Relaxed structures from a DFT study of the aqueous equilibrium [Co(H2O)6]²⁺ + C2H6O2 ⇌ [Co(C2H6O2)(H2O)4]²⁺ + 2 H2O; ligand, in any protonation state: ethylene glycol

They can include metastable forms and fragments. Learned potentials proposed many of the starting structures.

A dissolved species (2 C, 1 Co, 16 H and 7 O atoms, charge +2, quartet), relaxed in B3LYP-D4 in a continuum of water:
26
pbc="F F F"
Co -0.751 -0.419 0.639
O 2.145 -0.323 -1.273
C 1.813 0.898 -1.953
C 0.906 1.748 -1.089
O -0.351 1.112 -0.795
H 2.728 1.475 -2.164
H 1.318 0.663 -2.912
H 1.372 1.96 -0.118
H 0.715 2.701 -1.605
O 1.258 -0.436 1.308
O -1.218 -1.975 2
O -0.197 -1.76 -0.913
O -1.263 1.034 2.086
O -2.756 -0.539 -0.047
H -1.094 -1.773 2.942
H -3.391 0.03 0.417
H 1.517 0.279 1.911
H -0.115 -2.693 -0.661
H -0.537 1.602 2.392
H 2.91 -0.738 -1.7
H 1.849 -0.368 0.523
H -2.892 -0.363 -0.993
H -1.693 0.702 2.891
H 0.701 -1.468 -1.198
H -2.116 -2.339 1.927
H -0.857 0.988 -1.615

A dissolved species (2 C, 1 Co, 14 H and 6 O atoms, charge +2, quartet), relaxed in B3LYP-D4 in a continuum of water:
23
pbc="F F F"
Co 0.294 0.602 0.229
O -0.934 -0.341 -1.254
C -0.977 -1.773 -1.081
C -1.092 -2.017 0.408
O -0.035 -1.316 1.099
H -0.054 -2.22 -1.484
H -1.848 -2.191 -1.607
H -2.034 -1.608 0.798
H -1.042 -3.091 0.633
O 2.083 -0.189 -0.572
O 0.513 2.43 -0.806
O 1.474 1.416 1.78
O -1.469 1.318 1.13
H 1.847 0.774 2.406
H 2.737 0.449 -0.901
H 1.406 2.641 -1.126
H -2.298 0.994 0.742
H 0.774 -1.854 1.1
H -1.565 2.281 1.196
H -0.729 -0.118 -2.176
H 1.047 2.095 2.328
H -0.077 2.567 -1.564
H 1.977 -0.848 -1.278

A dissolved species (2 C, 1 Co, 16 H and 7 O atoms, charge +2, quartet), relaxed in B3LYP-D4 in a continuum of water:
26
pbc="F F F"
Co 0.312 -0.796 0.652
O -0.865 0.984 0.689
C -0.679 2.197 -0.064
C -1.139 2.081 -1.501
O -0.374 1.077 -2.189
H -1.239 3.011 0.422
H 0.393 2.427 -0.009
H -2.21 1.819 -1.54
H -1 3.06 -1.987
O 1.411 -2.614 0.664
O -1.08 -1.774 1.921
O 1.699 0.166 -0.638
O -0.902 -1.345 -0.998
O 1.442 -0.158 2.315
H -1.813 0.79 0.768
H -0.481 1.182 -3.147
H 2.265 -2.6 0.201
H 0.939 -3.387 0.315
H -1.991 -1.438 1.886
H -0.847 -1.793 2.864
H 1.203 0.534 -1.404
H 2.387 -0.411 -1.006
H -0.82 -0.599 -1.639
H -0.637 -2.148 -1.474
H 1.974 -0.843 2.753
H 2.052 0.579 2.145

A dissolved species (2 C, 1 Co, 16 H and 7 O atoms, charge +2, quartet), relaxed in B3LYP-D4 in a continuum of water:
26
pbc="F F F"
Co -0.739 -0.378 0.707
O 2.122 -0.372 -1.255
C 1.846 0.888 -1.889
C 1.002 1.757 -0.983
O -0.282 1.178 -0.684
H 2.789 1.42 -2.097
H 1.325 0.713 -2.846
H 1.495 1.914 -0.015
H 0.852 2.734 -1.466
O 1.275 -0.371 1.388
O -1.361 -1.867 2.085
O -0.165 -1.787 -0.763
O -1.172 1.026 2.229
O -2.728 -0.443 -0.033
H -1.543 -2.74 1.7
H -3.425 -0.268 0.62
H 1.874 -0.473 0.616
H 0.664 -1.421 -1.155
H -2.113 1.182 2.41
H 2.845 -0.819 -1.721
H 1.497 -1.087 2.004
H -2.923 0.142 -0.783
H -0.783 1.906 2.098
H -0.788 -1.915 -1.496
H -0.756 -2.032 2.826
H -0.809 1.114 -1.497

A dissolved species with 12 outer waters (2 C, 1 Co, 38 H and 18 O atoms, charge +2, quartet), relaxed in B3LYP-D4 in a continuum of water:
59
pbc="F F F"
Co 0.059 -0.151 0.711
O -1.324 -1.034 -0.697
C -1.36 -2.464 -0.546
C -1.411 -2.754 0.938
O -0.334 -2.068 1.6
H -0.458 -2.902 -1
H -2.25 -2.875 -1.047
H -2.344 -2.375 1.377
H -1.34 -3.835 1.125
O 1.745 -0.977 -0.321
O 0.404 1.72 -0.28
O 1.48 0.499 2.157
O -1.547 0.674 1.794
H 1.836 -0.211 2.746
H 2.442 -0.292 -0.374
H 1.373 1.861 -0.345
H -2.418 0.499 1.359
H 0.514 -2.599 1.551
H -1.467 1.653 1.847
H -1.185 -0.798 -1.666
H 1.2 1.239 2.76
H 0.031 1.884 -1.187
H 1.606 -1.306 -1.255
O -0.813 3.327 1.59
H -1.322 4.094 1.288
H -0.34 2.966 0.804
O -0.91 -0.41 -3.204
H -0.835 0.575 -3.171
H -1.644 -0.635 -3.826
O -2.935 -1.184 -4.877
H -3.815 -0.904 -4.577
H -2.871 -0.85 -5.786
O 3.132 1.416 0.145
H 3.979 1.877 0.24
H 2.816 1.211 1.052
O 2.291 -1.54 3.78
H 2.919 -1.415 4.507
H 1.401 -1.676 4.191
O -0.584 2.242 -2.735
H 0.074 2.731 -3.294
H -1.384 2.79 -2.725
O 0.69 2.547 3.729
H 0.153 3.016 3.049
H 1.416 3.152 3.944
O 2.106 -3.094 1.48
H 2.253 -2.417 0.785
H 2.367 -2.644 2.314
O -0.36 -1.841 4.366
H -0.498 -1.879 3.392
H -0.751 -0.997 4.64
O 1.364 -1.838 -2.82
H 2.077 -1.56 -3.415
H 0.569 -1.32 -3.099
O -3.703 -0.016 0.266
H -2.964 -0.379 -0.274
H -4.058 0.723 -0.25
O 1.248 3.536 -4.271
H 1.849 4.091 -3.749
H 1.834 2.915 -4.735

A dissolved species with 12 outer waters (2 C, 1 Co, 40 H and 19 O atoms, charge +2, quartet), relaxed in B3LYP-D4 in a continuum of water:
62
pbc="F F F"
Co -0.403 -0.195 -0.059
O 2.512 0.017 -1.943
C 2.106 1.211 -2.623
C 1.176 2.032 -1.75
O -0.052 1.36 -1.449
H 2.989 1.827 -2.859
H 1.604 0.948 -3.57
H 1.658 2.271 -0.793
H 0.953 2.978 -2.267
O 1.634 -0.095 0.614
O -0.912 -1.783 1.29
O 0.339 -1.569 -1.569
O -1.01 1.178 1.457
O -2.365 -0.422 -0.881
H -0.47 -1.806 2.173
H -2.88 0.428 -0.933
H 1.865 0.668 1.203
H 0.532 -2.447 -1.16
H -0.674 2.096 1.278
H 3.323 -0.356 -2.372
H 2.184 -0.005 -0.2
H -2.332 -0.788 -1.793
H -0.619 0.952 2.34
H 1.201 -1.168 -1.841
H -1.889 -1.787 1.455
H -0.618 1.329 -2.27
O 0.188 3.594 1.166
H -0.146 4.259 1.786
H 0.983 3.211 1.603
O 4.735 -0.944 -3.143
H 4.575 -1.758 -3.647
H 5.432 -1.182 -2.51
O 0.589 -1.976 3.573
H 1.37 -2.268 3.03
H 0.425 -2.67 4.229
O -1.694 -1.415 -3.361
H -0.869 -1.648 -2.872
H -1.973 -2.206 -3.846
O 0.554 -3.75 0.036
H 0.211 -4.639 -0.14
H -0.145 -3.275 0.54
O 2.483 -2.517 1.72
H 2.28 -1.64 1.321
H 1.97 -3.136 1.16
O 0.233 0.681 3.825
H -0.168 0.943 4.667
H 0.386 -0.296 3.875
O 2.095 1.963 2.327
H 2.976 2.107 2.704
H 1.543 1.568 3.045
O -3.633 -1.566 1.316
H -3.798 -0.694 1.734
H -3.411 -1.311 0.395
O -3.852 1.815 -0.757
H -3.936 1.75 0.224
H -3.345 2.627 -0.912
O -3.708 1.195 1.927
H -2.723 1.252 1.86
H -3.959 1.739 2.688
O -1.492 1.296 -3.705
H -2.367 1.694 -3.582
H -1.657 0.326 -3.755
